Relaxed structures: LaIr2AsSi

Superlattices of LaIr2AsSi and LaRu2AsSi were built with (001) interfaces. Each has n planes of Ir and then n of Ru, and n was varied. Each stands free: its atoms and lattice relaxed, so the two kinds of layer share one in-plane lattice. The two pure crystals are given unstrained, in the same structure.

LaIr2AsSi (I4mm), relaxed in WC (GPAW):
{"group": "I4mm", "cell": {"a": 4.118, "c": 10.468}, "sites": [["As", "2a", 0, 0, 0.6172], ["Ir", "4b", 0, 0.5, 0.2593], ["La", "2a", 0, 0, 0.0029], ["Si", "2a", 0, 0, 0.3738]]}

LaIr2AsSi (I4mm), relaxed in r2SCAN+rVV10 (VASP):
{"group": "I4mm", "cell": {"a": 4.134, "c": 10.474}, "sites": [["As", "2a", 0, 0, 0.6176], ["Ir", "4b", 0, 0.5, 0.2599], ["La", "2a", 0, 0, 0.0027], ["Si", "2a", 0, 0, 0.3725]]}

LaRuIrAsSi (P4mm), 1 + 1 superlattice, relaxed in PBEsol (VASP):
{"group": "P4mm", "cell": {"a": 4.154, "c": 10.259}, "sites": [["As", "1a", 0, 0, 0.6167], ["As", "1b", 0.5, 0.5, 0.1327], ["Ir", "2c", 0, 0.5, 0.7611], ["La", "1a", 0, 0, 0.0064], ["La", "1b", 0.5, 0.5, 0.5021], ["Ru", "2c", 0, 0.5, 0.254], ["Si", "1a", 0, 0, 0.3619], ["Si", "1b", 0.5, 0.5, 0.875]]}

LaRuIrAsSi (P4mm), 1 + 1 superlattice, relaxed in WC (GPAW):
{"group": "P4mm", "cell": {"a": 4.164, "c": 10.293}, "sites": [["As", "1a", 0, 0, 0.6165], ["As", "1b", 0.5, 0.5, 0.1325], ["Ir", "2c", 0, 0.5, 0.7615], ["La", "1a", 0, 0, 0.0062], ["La", "1b", 0.5, 0.5, 0.5023], ["Ru", "2c", 0, 0.5, 0.254], ["Si", "1a", 0, 0, 0.3618], ["Si", "1b", 0.5, 0.5, 0.8747]]}

LaRuIrAsSi (P4mm), 1 + 1 superlattice, relaxed in r2SCAN+rVV10 (VASP):
{"group": "P4mm", "cell": {"a": 4.178, "c": 10.318}, "sites": [["As", "1a", 0, 0, 0.6173], ["As", "1b", 0.5, 0.5, 0.1336], ["Ir", "2c", 0, 0.5, 0.7624], ["La", "1a", 0, 0, 0.0061], ["La", "1b", 0.5, 0.5, 0.5025], ["Ru", "2c", 0, 0.5, 0.2539], ["Si", "1a", 0, 0, 0.3596], ["Si", "1b", 0.5, 0.5, 0.8734]]}

LaRuIrAsSi (P4mm), 2 + 2 superlattice, relaxed in r2SCAN (VASP):
{"group": "P4mm", "cell": {"a": 4.183, "c": 20.742}, "sites": [["As", "1a", 0, 0, 0.3162], ["As", "1a", 0, 0, 0.81], ["As", "1b", 0.5, 0.5, 0.0678], ["As", "1b", 0.5, 0.5, 0.5585], ["Ir", "2c", 0, 0.5, 0.63], ["Ir", "2c", 0, 0.5, 0.8819], ["La", "1a", 0, 0, 0.0037], ["La", "1a", 0, 0, 0.5001], ["La", "1b", 0.5, 0.5, 0.2518], ["La", "1b", 0.5, 0.5, 0.752], ["Ru", "2c", 0, 0.5, 0.128], ["Ru", "2c", 0, 0.5, 0.3764], ["Si", "1a", 0, 0, 0.1806], ["Si", "1a", 0, 0, 0.6855], ["Si", "1b", 0.5, 0.5, 0.4286], ["Si", "1b", 0.5, 0.5, 0.9374]]}

LaRuIrAsSi (P4mm), 2 + 2 superlattice, relaxed in PBEsol (VASP):
{"group": "P4mm", "cell": {"a": 4.152, "c": 20.519}, "sites": [["As", "1a", 0, 0, 0.3149], ["As", "1a", 0, 0, 0.8097], ["As", "1b", 0.5, 0.5, 0.0674], ["As", "1b", 0.5, 0.5, 0.5573], ["Ir", "2c", 0, 0.5, 0.629], ["Ir", "2c", 0, 0.5, 0.8816], ["La", "1a", 0, 0, 0.0044], ["La", "1a", 0, 0, 0.4996], ["La", "1b", 0.5, 0.5, 0.2519], ["La", "1b", 0.5, 0.5, 0.7519], ["Ru", "2c", 0, 0.5, 0.1285], ["Ru", "2c", 0, 0.5, 0.376], ["Si", "1a", 0, 0, 0.1827], ["Si", "1a", 0, 0, 0.6863], ["Si", "1b", 0.5, 0.5, 0.4299], ["Si", "1b", 0.5, 0.5, 0.9388]]}

LaRu2AsSi (I4mm), relaxed in PBEsol (VASP):
{"group": "I4mm", "cell": {"a": 4.192, "c": 10.07}, "sites": [["As", "2a", 0, 0, 0.6323], ["La", "2a", 0, 0, 0.0041], ["Ru", "4b", 0, 0.5, 0.2558], ["Si", "2a", 0, 0, 0.3645]]}

LaRu2AsSi (I4mm), relaxed in r2SCAN+rVV10 (VASP):
{"group": "I4mm", "cell": {"a": 4.215, "c": 10.149}, "sites": [["As", "2a", 0, 0, 0.6341], ["La", "2a", 0, 0, 0.004], ["Ru", "4b", 0, 0.5, 0.2561], ["Si", "2a", 0, 0, 0.3623]]}
